Relaxed surfaces of Ca2Ti5O9 (P-1)

Miller indices refer to the conventional cell with roughly a = 5.3 Å, b = 11.7 Å, c = 6.2 Å, alpha = 97.6°, beta = 107.1°, gamma = 99.0°. A slab's termination, or an adsorbate's site, needn't be the most stable one. Unless it was free, the lattice is the bulk crystal's, which may come from another functional.

A (10-1) slab with O added as an adsorbate (Ca8O37Ti20), relaxed in r2SCAN+U with the first 19 atoms held:
65
Lattice="6.8614 0 0 -2.7757 11.4039 0 0 0 23.6136" pbc="T T F"
O 2.438 3.113 6.207
Ca 0.135 3.22 6.391
O 5.058 1.703 6.668
O 5.071 4.563 6.737
Ti 3.016 1.408 6.872
Ti 3.027 4.813 7.015
O 0.976 0.639 7.06
O 0.946 5.412 7.187
Ti 5.825 0.088 7.278
O 0.851 10.896 7.312
Ti -1.047 6.174 7.484
Ti -1.083 9.903 7.497
O 3.693 6.583 7.608
O -0.391 8.012 7.693
O 3.632 9.674 7.677
Ca 1.948 8.035 7.844
O 0.334 3.061 8.641
Ca 4.905 3.069 8.644
O 3.01 1.639 8.88
O 2.977 4.436 9.009
Ti 0.899 1.178 9.064
Ti 0.894 4.845 9.164
O 5.693 0.449 9.326
O -1.149 5.518 9.403
Ti 0.866 11.213 9.395
O -1.148 10.618 9.638
Ti 3.689 6.227 9.67
O 1.621 6.602 9.816
Ti 3.71 9.855 9.758
O 1.613 9.457 9.9
Ca -0.26 8.017 10.128
O 4.269 8.027 10.197
O 5.077 2.957 10.934
Ca 2.73 3.014 10.959
O 0.903 1.491 11.216
O 0.886 4.374 11.279
Ti 5.681 1.231 11.359
O 3.741 0.272 11.495
Ti -1.155 4.844 11.475
O 3.631 5.453 11.681
Ti -1.12 11.182 11.733
O 3.613 10.573 11.797
Ti 1.567 6.136 11.936
O -0.458 6.566 11.96
Ti 1.649 9.685 12.056
O -0.425 9.382 12.207
Ca 4.572 7.834 12.537
O 2.25 7.956 12.501
O 5.761 1.329 13.416
Ca 0.585 3.015 13.42
O 2.92 2.972 13.402
O 5.688 4.397 13.458
Ti 3.617 1.078 13.597
Ti 3.631 4.787 13.636
O 1.662 0.11 13.783
O 1.531 5.594 13.871
Ti 3.607 10.927 13.851
O 1.56 10.358 13.988
Ti -0.471 9.564 14.261
O 4.332 6.396 14.402
O 4.35 9.295 14.428
Ti -0.479 5.94 14.577
Ca 2.384 7.682 14.781
O 0.082 7.881 14.816
O -0.288 5.208 16.032

A (10-1) slab with O added as an adsorbate (Ca8O37Ti20), relaxed in r2SCAN+U with the first 19 atoms held:
65
Lattice="6.8614 0 0 -2.7757 11.4039 0 0 0 23.6136" pbc="T T F"
O 2.438 3.113 6.207
Ca 0.135 3.22 6.391
O 5.058 1.703 6.668
O 5.071 4.563 6.737
Ti 3.016 1.408 6.872
Ti 3.027 4.813 7.015
O 0.976 0.639 7.06
O 0.946 5.412 7.187
Ti 5.825 0.088 7.278
O 0.851 10.896 7.312
Ti -1.047 6.174 7.484
Ti -1.083 9.903 7.497
O 3.693 6.583 7.608
O -0.391 8.012 7.693
O 3.632 9.674 7.677
Ca 1.948 8.035 7.844
O 0.334 3.061 8.641
Ca 4.905 3.069 8.644
O 3.01 1.639 8.88
O 2.977 4.43 9.003
Ti 0.88 1.21 9.067
Ti 0.919 4.858 9.174
O 5.679 0.591 9.282
O -1.121 5.521 9.435
Ti 0.91 11.234 9.378
O -1.148 10.676 9.617
Ti 3.709 6.252 9.675
Ti 3.704 9.985 9.749
O 1.62 6.613 9.824
O 1.654 9.498 9.908
Ca -0.25 8.022 10.175
O 4.294 7.992 10.169
Ca 2.751 2.956 10.949
O 5.087 2.962 10.947
O 0.865 1.517 11.216
O 0.891 4.381 11.292
O 3.63 0.378 11.443
Ti 5.615 1.121 11.365
Ti 5.693 4.754 11.446
O 3.636 5.418 11.688
Ti -1.12 11.2 11.725
O 3.68 10.594 11.844
Ti 1.616 6.142 11.949
O -0.475 6.549 12.103
Ti 1.611 9.827 12.056
O -0.515 9.371 12.235
O 2.161 7.926 12.509
Ca 4.449 7.929 12.451
Ca 0.555 2.88 13.298
O 2.931 2.882 13.34
O 5.588 1.309 13.444
O 5.702 4.38 13.501
Ti 3.587 4.751 13.629
O 1.721 0.165 13.769
O 1.587 5.541 13.927
Ti 3.448 10.891 13.87
O 1.463 10.45 14.043
Ti 3.585 1.129 14.051
Ti -0.511 6.15 14.087
Ti -0.53 9.589 14.247
O 4.305 6.386 14.355
O 4.299 9.32 14.448
Ca 2.386 7.664 14.753
O 0.071 7.881 14.859
O 3.656 1.404 15.66

A (10-1) slab with O added as an adsorbate (Ca8O37Ti20), relaxed in r2SCAN+U with the first 19 atoms held:
65
Lattice="6.8614 0 0 -2.7757 11.4039 0 0 0 23.6136" pbc="T T F"
O 2.438 3.113 6.207
Ca 0.135 3.22 6.391
O 5.058 1.703 6.668
O 5.071 4.563 6.737
Ti 3.016 1.408 6.872
Ti 3.027 4.813 7.015
O 0.976 0.639 7.06
O 0.946 5.412 7.187
Ti 5.825 0.088 7.278
O 0.851 10.896 7.312
Ti -1.047 6.174 7.484
Ti -1.083 9.903 7.497
O 3.693 6.583 7.608
O -0.391 8.012 7.693
O 3.632 9.674 7.677
Ca 1.948 8.035 7.844
O 0.334 3.061 8.641
Ca 4.905 3.069 8.644
O 3.01 1.639 8.88
O 2.984 4.432 9.008
Ti 0.886 1.176 9.067
Ti 0.903 4.835 9.175
O 5.681 0.439 9.296
O -1.126 5.55 9.442
Ti 0.842 11.219 9.383
O -1.167 10.601 9.621
Ti 3.689 6.211 9.668
O 1.629 6.601 9.826
Ti 3.696 9.845 9.759
O 1.602 9.475 9.892
Ca -0.242 7.997 10.169
O 4.272 8.02 10.168
O 5.1 2.983 10.928
Ca 2.77 2.934 10.952
O 0.82 1.48 11.231
Ti 5.68 1.066 11.348
O 0.906 4.364 11.3
O 3.737 0.422 11.444
Ti 5.698 4.728 11.442
O 3.651 5.434 11.682
Ti -1.057 11.151 11.696
O 3.719 10.486 11.801
Ti 1.623 6.135 11.951
Ti 1.608 9.791 12.032
O -0.459 6.547 12.099
O -0.502 9.337 12.241
O 2.185 7.909 12.515
Ca 4.471 7.921 12.477
Ca 0.591 2.94 13.328
O 2.96 2.886 13.333
O 5.638 1.333 13.419
O 5.711 4.389 13.51
Ti 3.608 4.758 13.624
O 1.767 0.162 13.747
Ti 3.527 10.913 13.806
O 1.593 5.519 13.925
Ti 3.637 1.127 14.035
O 1.504 10.463 14.008
Ti -0.49 6.159 14.081
Ti -0.486 9.602 14.249
O 4.316 6.398 14.352
O 4.33 9.334 14.445
Ca 2.412 7.683 14.759
O 0.1 7.887 14.861
O 3.7 1.401 15.643

A (10-1) slab with O added as an adsorbate (Ca8O37Ti20, net moment 2 μB), relaxed in r2SCAN+U with the first 19 atoms held:
65
Lattice="6.8614 0 0 -2.7757 11.4039 0 0 0 23.6136" pbc="T T F"
O 2.438 3.113 6.207
Ca 0.135 3.22 6.391
O 5.058 1.703 6.668
O 5.071 4.563 6.737
Ti 3.016 1.408 6.872
Ti 3.027 4.813 7.015
O 0.976 0.639 7.06
O 0.946 5.412 7.187
Ti 5.825 0.088 7.278
O 0.851 10.896 7.312
Ti -1.047 6.174 7.484
Ti -1.083 9.903 7.497
O 3.693 6.583 7.608
O -0.391 8.012 7.693
O 3.632 9.674 7.677
Ca 1.948 8.035 7.844
O 0.334 3.061 8.641
Ca 4.905 3.069 8.644
O 3.01 1.639 8.88
O 2.98 4.429 9.004
Ti 0.888 1.17 9.077
Ti 0.897 4.838 9.168
O 5.677 0.426 9.322
O -1.137 5.527 9.44
Ti 0.824 11.214 9.381
O -1.182 10.603 9.604
Ti 3.688 6.215 9.674
O 1.625 6.599 9.83
Ti 3.694 9.836 9.754
O 1.606 9.487 9.909
Ca -0.254 8.002 10.171
O 4.262 8.009 10.188
O 5.089 2.938 10.931
Ca 2.727 2.956 10.901
O 0.883 1.486 11.214
Ti 5.675 1.138 11.344
O 0.897 4.354 11.291
O 3.635 0.429 11.537
Ti 5.706 4.741 11.455
O 3.639 5.371 11.671
Ti -1.133 11.082 11.728
O 3.65 10.538 11.797
Ti 1.632 6.125 11.954
Ti 1.593 9.74 12.042
O -0.46 6.514 12.09
O -0.519 9.329 12.116
O 2.209 7.883 12.526
Ca 4.535 7.94 12.53
Ca 0.584 2.879 13.281
O 5.679 1.298 13.415
O 2.972 2.82 13.403
Ti 3.565 0.977 13.526
O 5.709 4.348 13.499
Ti 3.622 4.756 13.622
O 1.612 0.14 13.747
Ti 3.566 10.903 13.837
O 1.602 5.479 13.92
O 1.412 10.509 14.01
Ti -0.468 6.142 14.093
O 4.309 6.362 14.358
O 4.304 9.298 14.471
Ti -0.536 9.736 14.716
Ca 2.379 7.66 14.776
O 0.069 7.846 14.765
O -0.392 10.266 16.254

A (10-1) slab with O added as an adsorbate (Ca8O37Ti20), relaxed in r2SCAN+U with the first 19 atoms held:
65
Lattice="6.8614 0 0 -2.7757 11.4039 0 0 0 23.6136" pbc="T T F"
O 2.438 3.113 6.207
Ca 0.135 3.22 6.391
O 5.058 1.703 6.668
O 5.071 4.563 6.737
Ti 3.016 1.408 6.872
Ti 3.027 4.813 7.015
O 0.976 0.639 7.06
O 0.946 5.412 7.187
Ti 5.825 0.088 7.278
O 0.851 10.896 7.312
Ti -1.047 6.174 7.484
Ti -1.083 9.903 7.497
O 3.693 6.583 7.608
O -0.391 8.012 7.693
O 3.632 9.674 7.677
Ca 1.948 8.035 7.844
O 0.334 3.061 8.641
Ca 4.905 3.069 8.644
O 3.01 1.639 8.88
O 2.984 4.433 9.007
Ti 0.892 1.171 9.07
Ti 0.905 4.84 9.164
O 5.686 0.446 9.328
O -1.13 5.535 9.44
Ti 0.852 11.209 9.391
O -1.167 10.631 9.602
Ti 3.692 6.229 9.674
O 1.627 6.598 9.826
Ti 3.703 9.857 9.753
O 1.605 9.455 9.89
Ca -0.257 7.996 10.13
O 4.273 8.02 10.193
O 5.085 2.947 10.93
Ca 2.736 2.976 10.956
O 0.885 1.485 11.223
O 0.892 4.377 11.296
Ti 5.675 1.189 11.365
O 3.728 0.281 11.486
Ti 5.697 4.776 11.472
O 3.644 5.408 11.661
Ti -1.127 11.126 11.743
O 3.591 10.543 11.815
Ti 1.626 6.118 11.945
Ti 1.582 9.672 12.046
O -0.444 6.54 12.092
O -0.442 9.372 12.064
O 2.246 7.941 12.48
Ca 4.578 7.968 12.537
Ca 0.585 2.937 13.329
O 5.731 1.304 13.414
O 2.916 2.965 13.395
O 5.693 4.385 13.493
Ti 3.588 1.033 13.591
Ti 3.578 4.793 13.629
O 1.63 0.125 13.759
O 1.59 5.57 13.909
Ti 3.612 10.921 13.87
O 1.49 10.316 13.992
Ti -0.505 6.185 14.118
O 4.313 6.423 14.358
O 4.357 9.313 14.462
Ti -0.466 9.771 14.745
Ca 2.377 7.768 14.769
O 0.07 7.868 14.777
O -0.333 10.298 16.284

A (10-1) slab with O added as an adsorbate (Ca8O37Ti20, net moment 2 μB), relaxed in r2SCAN+U with the first 19 atoms held:
65
Lattice="6.8614 0 0 -2.7757 11.4039 0 0 0 23.6136" pbc="T T F"
O 2.438 3.113 6.207
Ca 0.135 3.22 6.391
O 5.058 1.703 6.668
O 5.071 4.563 6.737
Ti 3.016 1.408 6.872
Ti 3.027 4.813 7.015
O 0.976 0.639 7.06
O 0.946 5.412 7.187
Ti 5.825 0.088 7.278
O 0.851 10.896 7.312
Ti -1.047 6.174 7.484
Ti -1.083 9.903 7.497
O 3.693 6.583 7.608
O -0.391 8.012 7.693
O 3.632 9.674 7.677
Ca 1.948 8.035 7.844
O 0.334 3.061 8.641
Ca 4.905 3.069 8.644
O 3.01 1.639 8.88
O 2.985 4.431 9.009
Ti 0.887 1.171 9.074
Ti 0.903 4.833 9.172
O 5.683 0.427 9.322
O -1.13 5.537 9.444
Ti 0.838 11.218 9.394
O -1.171 10.593 9.631
Ti 3.687 6.213 9.668
O 1.625 6.599 9.829
Ti 3.696 9.847 9.754
O 1.601 9.471 9.895
Ca -0.244 8.008 10.169
O 4.272 8.015 10.179
Ca 2.75 2.92 10.943
O 5.102 2.95 10.931
O 0.874 1.497 11.233
O 0.9 4.362 11.295
Ti 5.633 1.132 11.356
Ti -1.153 4.745 11.449
O 3.655 0.39 11.452
O 3.653 5.422 11.684
Ti -1.101 11.168 11.708
O 3.661 10.569 11.797
Ti 1.627 6.128 11.95
Ti 1.593 9.8 12.033
O -0.465 6.531 12.103
O -0.529 9.333 12.24
O 2.172 7.905 12.509
Ca 4.464 7.891 12.481
Ca 0.586 2.88 13.302
O 2.957 2.871 13.333
O 5.626 1.291 13.424
O 5.714 4.363 13.498
Ti 3.601 4.735 13.626
O 1.752 0.141 13.774
Ti 3.501 10.88 13.839
O 1.595 5.514 13.926
Ti 3.618 1.104 14.035
O 1.496 10.436 14.029
Ti -0.492 6.133 14.091
Ti -0.488 9.583 14.239
O 4.317 6.369 14.359
O 4.314 9.298 14.426
Ca 2.4 7.658 14.753
O 0.087 7.864 14.858
O 3.698 1.385 15.642

A (10-1) slab with OH added as an adsorbate (Ca8HO37Ti20, net moment 1 μB), relaxed in r2SCAN+U with the first 19 atoms held:
66
Lattice="6.8614 0 0 -2.7757 11.4039 0 0 0 23.6136" pbc="T T F"
O 2.438 3.113 6.207
Ca 0.135 3.22 6.391
O 5.058 1.703 6.668
O 5.071 4.563 6.737
Ti 3.016 1.408 6.872
Ti 3.027 4.813 7.015
O 0.976 0.639 7.06
O 0.946 5.412 7.187
Ti 5.825 0.088 7.278
O 0.851 10.896 7.312
Ti -1.047 6.174 7.484
Ti -1.083 9.903 7.497
O 3.693 6.583 7.608
O -0.391 8.012 7.693
O 3.632 9.674 7.677
Ca 1.948 8.035 7.844
O 0.334 3.061 8.641
Ca 4.905 3.069 8.644
O 3.01 1.639 8.88
O 2.982 4.431 9.006
Ti 0.89 1.172 9.07
Ti 0.898 4.836 9.169
O 5.679 0.427 9.32
O -1.133 5.536 9.441
Ti 0.832 11.228 9.407
O -1.171 10.586 9.625
Ti 3.683 6.211 9.664
O 1.624 6.602 9.822
Ti 3.695 9.839 9.751
O 1.6 9.485 9.91
Ca -0.244 8.004 10.171
O 4.272 8.015 10.172
Ca 2.741 2.94 10.942
O 5.095 2.948 10.92
O 0.882 1.488 11.213
Ti 5.66 1.147 11.35
O 0.887 4.362 11.285
Ti 5.698 4.745 11.45
O 3.656 0.416 11.568
O 3.648 5.43 11.675
Ti -1.122 11.151 11.705
O 3.668 10.546 11.775
Ti 1.617 6.119 11.95
Ti 1.601 9.784 12.044
O -0.471 6.525 12.105
O -0.522 9.316 12.222
O 2.169 7.893 12.5
Ca 4.456 7.872 12.474
Ca 0.593 2.898 13.302
O 2.925 2.912 13.299
O 5.716 1.281 13.385
O 5.698 4.357 13.491
Ti 3.583 4.722 13.616
O 1.691 0.084 13.755
Ti 3.515 10.872 13.815
Ti 3.624 1.029 13.87
O 1.576 5.52 13.923
Ti -0.517 6.129 14.097
O 1.507 10.387 14.068
Ti -0.517 9.55 14.223
O 4.309 6.364 14.368
O 4.308 9.27 14.429
Ca 2.387 7.657 14.739
O 0.075 7.848 14.878
O 3.744 1.52 15.676
H 3.845 0.859 16.364

A (10-1) slab with OH added as an adsorbate (Ca8HO37Ti20, net moment 1 μB), relaxed in r2SCAN+U with the first 19 atoms held:
66
Lattice="6.8614 0 0 -2.7757 11.4039 0 0 0 23.6136" pbc="T T F"
O 2.438 3.113 6.207
Ca 0.135 3.22 6.391
O 5.058 1.703 6.668
O 5.071 4.563 6.737
Ti 3.016 1.408 6.872
Ti 3.027 4.813 7.015
O 0.976 0.639 7.06
O 0.946 5.412 7.187
Ti 5.825 0.088 7.278
O 0.851 10.896 7.312
Ti -1.047 6.174 7.484
Ti -1.083 9.903 7.497
O 3.693 6.583 7.608
O -0.391 8.012 7.693
O 3.632 9.674 7.677
Ca 1.948 8.035 7.844
O 0.334 3.061 8.641
Ca 4.905 3.069 8.644
O 3.01 1.639 8.88
O 2.982 4.434 9.007
Ti 0.893 1.18 9.068
Ti 0.903 4.841 9.172
O 5.691 0.458 9.306
O -1.128 5.542 9.44
Ti 0.861 11.23 9.394
O -1.142 10.634 9.627
Ti 3.688 6.223 9.665
O 1.624 6.608 9.812
Ti 3.723 9.881 9.767
O 1.597 9.488 9.984
Ca -0.248 7.987 10.159
O 4.279 8.024 10.16
O 5.092 2.958 10.915
Ca 2.745 2.97 10.973
O 0.897 1.498 11.221
O 0.883 4.375 11.291
Ti 5.684 1.159 11.387
O 3.673 0.384 11.466
Ti 5.691 4.752 11.458
O 3.641 5.432 11.666
Ti -1.138 11.173 11.736
O 3.624 10.559 11.781
Ti 1.614 6.134 11.95
O -0.475 6.548 12.099
Ti 1.641 9.817 12.057
O -0.436 9.363 12.2
O 2.177 7.911 12.459
Ca 4.457 7.923 12.456
O 5.712 1.344 13.344
Ca 0.557 2.938 13.375
O 2.906 2.964 13.411
O 5.676 4.398 13.498
Ti 3.634 1.046 13.581
Ti 3.553 4.796 13.631
O 1.674 0.069 13.802
O 1.56 5.561 13.922
O 1.572 10.3 13.941
Ti -0.523 6.168 14.095
Ti -0.544 9.533 14.233
Ti 3.665 11.077 14.252
O 4.303 6.419 14.365
O 4.342 9.259 14.366
Ca 2.403 7.796 14.717
O 0.088 7.866 14.901
O 6.326 0.555 15.929
H 0.021 0.327 16.676

A (10-1) slab with OH added as an adsorbate (Ca8HO37Ti20, net moment 1 μB), relaxed in r2SCAN+U with the first 19 atoms held:
66
Lattice="6.8614 0 0 -2.7757 11.4039 0 0 0 23.6136" pbc="T T F"
O 2.438 3.113 6.207
Ca 0.135 3.22 6.391
O 5.058 1.703 6.668
O 5.071 4.563 6.737
Ti 3.016 1.408 6.872
Ti 3.027 4.813 7.015
O 0.976 0.639 7.06
O 0.946 5.412 7.187
Ti 5.825 0.088 7.278
O 0.851 10.896 7.312
Ti -1.047 6.174 7.484
Ti -1.083 9.903 7.497
O 3.693 6.583 7.608
O -0.391 8.012 7.693
O 3.632 9.674 7.677
Ca 1.948 8.035 7.844
O 0.334 3.061 8.641
Ca 4.905 3.069 8.644
O 3.01 1.639 8.88
O 2.983 4.433 9.008
Ti 0.893 1.179 9.068
Ti 0.904 4.841 9.171
O 5.689 0.459 9.307
O -1.13 5.537 9.44
Ti 0.86 11.23 9.396
O -1.144 10.633 9.629
Ti 3.687 6.223 9.662
O 1.624 6.607 9.813
Ti 3.722 9.875 9.763
O 1.597 9.487 9.985
Ca -0.244 7.994 10.163
O 4.279 8.021 10.152
O 5.095 2.952 10.927
Ca 2.75 2.962 10.967
O 0.893 1.501 11.22
O 0.885 4.376 11.287
Ti 5.683 1.158 11.384
O 3.677 0.389 11.47
Ti 5.692 4.761 11.457
O 3.645 5.438 11.666
Ti -1.137 11.174 11.742
O 3.624 10.572 11.752
Ti 1.616 6.14 11.953
O -0.472 6.545 12.1
Ti 1.651 9.819 12.064
O -0.437 9.369 12.195
Ca 4.454 7.9 12.449
O 2.176 7.914 12.472
Ca 0.573 2.96 13.32
O 5.735 1.306 13.372
O 2.908 2.961 13.405
O 5.678 4.391 13.494
Ti 3.606 1.031 13.602
Ti 3.55 4.794 13.631
O 1.65 0.079 13.813
O 1.557 5.543 13.914
O 1.503 10.304 13.949
Ti -0.522 6.161 14.102
Ti -0.554 9.528 14.233
Ti 3.601 11.023 14.193
O 4.329 9.234 14.312
O 4.301 6.409 14.37
Ca 2.408 7.809 14.744
O 0.084 7.859 14.892
O 3.312 11.395 16.061
H -0.037 0.245 16.621

A (10-1) slab with OH added as an adsorbate (Ca8HO37Ti20, net moment 1 μB), relaxed in r2SCAN+U with the first 19 atoms held:
66
Lattice="6.8614 0 0 -2.7757 11.4039 0 0 0 23.6136" pbc="T T F"
O 2.438 3.113 6.207
Ca 0.135 3.22 6.391
O 5.058 1.703 6.668
O 5.071 4.563 6.737
Ti 3.016 1.408 6.872
Ti 3.027 4.813 7.015
O 0.976 0.639 7.06
O 0.946 5.412 7.187
Ti 5.825 0.088 7.278
O 0.851 10.896 7.312
Ti -1.047 6.174 7.484
Ti -1.083 9.903 7.497
O 3.693 6.583 7.608
O -0.391 8.012 7.693
O 3.632 9.674 7.677
Ca 1.948 8.035 7.844
O 0.334 3.061 8.641
Ca 4.905 3.069 8.644
O 3.01 1.639 8.88
O 2.983 4.437 9.006
Ti 0.893 1.17 9.069
Ti 0.901 4.844 9.162
O 5.685 0.446 9.323
O -1.131 5.538 9.439
Ti 0.854 11.208 9.391
O -1.158 10.614 9.628
Ti 3.693 6.233 9.67
O 1.626 6.603 9.818
Ti 3.701 9.858 9.755
O 1.6 9.454 9.892
Ca -0.251 8.008 10.151
O 4.283 8.026 10.198
Ca 2.733 2.986 10.948
O 5.078 2.954 10.921
O 0.884 1.494 11.211
O 0.89 4.378 11.287
Ti 5.674 1.204 11.36
O 3.724 0.273 11.485
Ti -1.162 4.777 11.476
O 3.648 5.424 11.659
O 3.59 10.565 11.799
Ti -1.135 11.152 11.751
Ti 1.625 6.114 11.941
O -0.443 6.55 12.092
Ti 1.605 9.698 12.06
O -0.451 9.402 12.234
O 2.224 7.944 12.459
Ca 4.554 7.939 12.538
Ca 0.597 2.934 13.335
O 5.726 1.331 13.4
O 2.927 2.967 13.381
O 5.7 4.379 13.486
Ti 3.591 1.051 13.579
Ti 3.592 4.792 13.625
O 1.599 0.218 13.753
O 1.6 5.543 13.892
Ti 3.621 10.942 13.861
O 1.532 10.349 13.979
Ti -0.486 6.185 14.125
O 4.317 6.414 14.371
O 4.296 9.298 14.418
Ti -0.466 9.756 14.569
Ca 2.378 7.768 14.749
O 0.108 7.803 14.844
O -0.396 10.242 16.376
H -0.687 9.599 17.028

A (10-1) slab with OH added as an adsorbate (Ca8HO37Ti20, net moment 1 μB), relaxed in r2SCAN+U with the first 19 atoms held:
66
Lattice="6.8614 0 0 -2.7757 11.4039 0 0 0 23.6136" pbc="T T F"
O 2.438 3.113 6.207
Ca 0.135 3.22 6.391
O 5.058 1.703 6.668
O 5.071 4.563 6.737
Ti 3.016 1.408 6.872
Ti 3.027 4.813 7.015
O 0.976 0.639 7.06
O 0.946 5.412 7.187
Ti 5.825 0.088 7.278
O 0.851 10.896 7.312
Ti -1.047 6.174 7.484
Ti -1.083 9.903 7.497
O 3.693 6.583 7.608
O -0.391 8.012 7.693
O 3.632 9.674 7.677
Ca 1.948 8.035 7.844
O 0.334 3.061 8.641
Ca 4.905 3.069 8.644
O 3.01 1.639 8.88
O 2.979 4.433 9.004
Ti 0.886 1.177 9.078
Ti 0.9 4.841 9.169
O 5.681 0.45 9.314
O -1.133 5.529 9.438
Ti 0.857 11.224 9.387
O -1.157 10.613 9.633
Ti 3.69 6.222 9.668
Ti 3.701 9.861 9.746
O 1.623 6.605 9.822
O 1.621 9.492 9.913
Ca -0.237 8.011 10.182
O 4.29 8.009 10.175
Ca 2.727 2.945 10.938
O 5.079 2.946 10.924
O 0.85 1.506 11.214
O 0.881 4.367 11.283
Ti 5.632 1.147 11.358
Ti 5.693 4.744 11.451
O 3.622 0.386 11.557
O 3.644 5.425 11.673
Ti -1.142 11.16 11.727
O 3.689 10.575 11.782
Ti 1.616 6.119 11.952
O -0.475 6.524 12.105
Ti 1.628 9.788 12.055
O -0.5 9.324 12.227
O 2.174 7.887 12.506
Ca 4.457 7.871 12.472
Ca 0.581 2.882 13.3
O 2.914 2.914 13.301
O 5.676 1.276 13.395
O 5.695 4.355 13.489
Ti 3.574 4.724 13.614
O 1.682 0.1 13.752
Ti 3.438 10.856 13.836
Ti 3.598 1.038 13.886
O 1.571 5.521 13.927
Ti -0.523 6.127 14.098
O 1.471 10.377 14.081
Ti -0.547 9.543 14.221
O 4.304 6.365 14.367
O 4.295 9.278 14.431
Ca 2.374 7.637 14.744
O 0.061 7.846 14.882
O 3.728 1.499 15.694
H 3.618 0.813 16.356

A (10-1) slab with OH added as an adsorbate (Ca8HO37Ti20, net moment 1 μB), relaxed in r2SCAN+U with the first 19 atoms held:
66
Lattice="6.8614 0 0 -2.7757 11.4039 0 0 0 23.6136" pbc="T T F"
O 2.438 3.113 6.207
Ca 0.135 3.22 6.391
O 5.058 1.703 6.668
O 5.071 4.563 6.737
Ti 3.016 1.408 6.872
Ti 3.027 4.813 7.015
O 0.976 0.639 7.06
O 0.946 5.412 7.187
Ti 5.825 0.088 7.278
O 0.851 10.896 7.312
Ti -1.047 6.174 7.484
Ti -1.083 9.903 7.497
O 3.693 6.583 7.608
O -0.391 8.012 7.693
O 3.632 9.674 7.677
Ca 1.948 8.035 7.844
O 0.334 3.061 8.641
Ca 4.905 3.069 8.644
O 3.01 1.639 8.88
O 2.977 4.428 9.004
Ti 0.896 1.179 9.058
Ti 0.901 4.831 9.158
O 5.639 0.522 9.317
O -1.128 5.542 9.442
Ti 0.804 11.22 9.388
O -1.18 10.596 9.635
Ti 3.69 6.233 9.667
O 1.615 6.602 9.831
Ti 3.661 9.908 9.793
O 1.565 9.485 9.941
Ca -0.276 7.987 10.13
O 4.269 7.984 10.185
Ca 2.772 2.959 10.928
O 5.109 2.961 10.931
O 0.895 1.488 11.223
Ti 5.71 1.027 11.311
O 0.896 4.369 11.292
Ti 5.671 4.715 11.432
O 3.663 0.316 11.598
O 3.632 5.435 11.682
Ti -1.188 11.134 11.703
Ti 1.597 6.1 11.925
O 3.653 10.411 11.923
Ti 1.617 9.712 12.046
O -0.463 6.54 12.102
O -0.441 9.345 12.228
O 2.176 7.943 12.501
Ca 4.478 7.902 12.461
O 5.702 1.294 13.308
Ca 0.595 2.927 13.267
O 2.935 2.916 13.292
O 5.703 4.37 13.504
Ti 3.598 4.727 13.608
O 1.642 0.087 13.756
Ti 3.623 1.013 13.808
O 1.589 5.549 13.908
Ti 3.584 10.915 13.882
O 1.523 10.367 14.021
Ti -0.51 6.139 14.079
Ti -0.515 9.55 14.257
O 4.316 6.389 14.35
O 4.341 9.292 14.516
Ca 2.408 7.663 14.755
O 0.095 7.858 14.885
O 3.696 1.425 15.638
H 3.827 0.764 16.319

A (10-1) slab with OH added as an adsorbate (Ca8HO37Ti20, net moment 1 μB), relaxed in r2SCAN+U with the first 19 atoms held:
66
Lattice="6.8614 0 0 -2.7757 11.4039 0 0 0 23.6136" pbc="T T F"
O 2.438 3.113 6.207
Ca 0.135 3.22 6.391
O 5.058 1.703 6.668
O 5.071 4.563 6.737
Ti 3.016 1.408 6.872
Ti 3.027 4.813 7.015
O 0.976 0.639 7.06
O 0.946 5.412 7.187
Ti 5.825 0.088 7.278
O 0.851 10.896 7.312
Ti -1.047 6.174 7.484
Ti -1.083 9.903 7.497
O 3.693 6.583 7.608
O -0.391 8.012 7.693
O 3.632 9.674 7.677
Ca 1.948 8.035 7.844
O 0.334 3.061 8.641
Ca 4.905 3.069 8.644
O 3.01 1.639 8.88
O 2.978 4.433 9.004
Ti 0.894 1.172 9.068
Ti 0.891 4.843 9.17
O 5.683 0.424 9.322
O -1.14 5.542 9.431
Ti 0.833 11.214 9.381
O -1.174 10.587 9.628
Ti 3.68 6.213 9.674
O 1.617 6.604 9.825
Ti 3.695 9.825 9.763
O 1.601 9.479 9.918
Ca -0.257 7.984 10.19
O 4.261 8.012 10.208
O 5.089 2.94 10.914
Ca 2.728 2.977 10.9
O 0.9 1.492 11.212
Ti 5.694 1.188 11.332
O 0.895 4.352 11.273
O 3.671 0.422 11.525
Ti -1.142 4.784 11.474
O 3.637 5.393 11.676
Ti -1.128 11.132 11.704
O 3.664 10.568 11.773
Ti 1.608 6.122 11.964
Ti 1.614 9.73 12.046
O -0.474 6.502 12.119
O -0.529 9.323 12.229
Ca 4.506 7.812 12.557
O 2.204 7.866 12.566
O 5.709 1.302 13.395
O 2.982 2.799 13.384
Ca 0.606 2.943 13.355
Ti 3.601 0.986 13.501
O 5.684 4.293 13.452
Ti 3.638 4.721 13.619
O 1.653 0.121 13.763
Ti 3.555 10.883 13.808
O 1.597 5.401 13.878
O 1.47 10.545 14.024
Ti -0.521 9.534 14.254
Ti -0.453 5.936 14.369
O 4.287 6.299 14.412
O 4.297 9.284 14.454
Ca 2.351 7.505 14.812
O 0.111 7.915 14.828
O -0.125 5.317 16.146
H -0.767 5.543 16.825
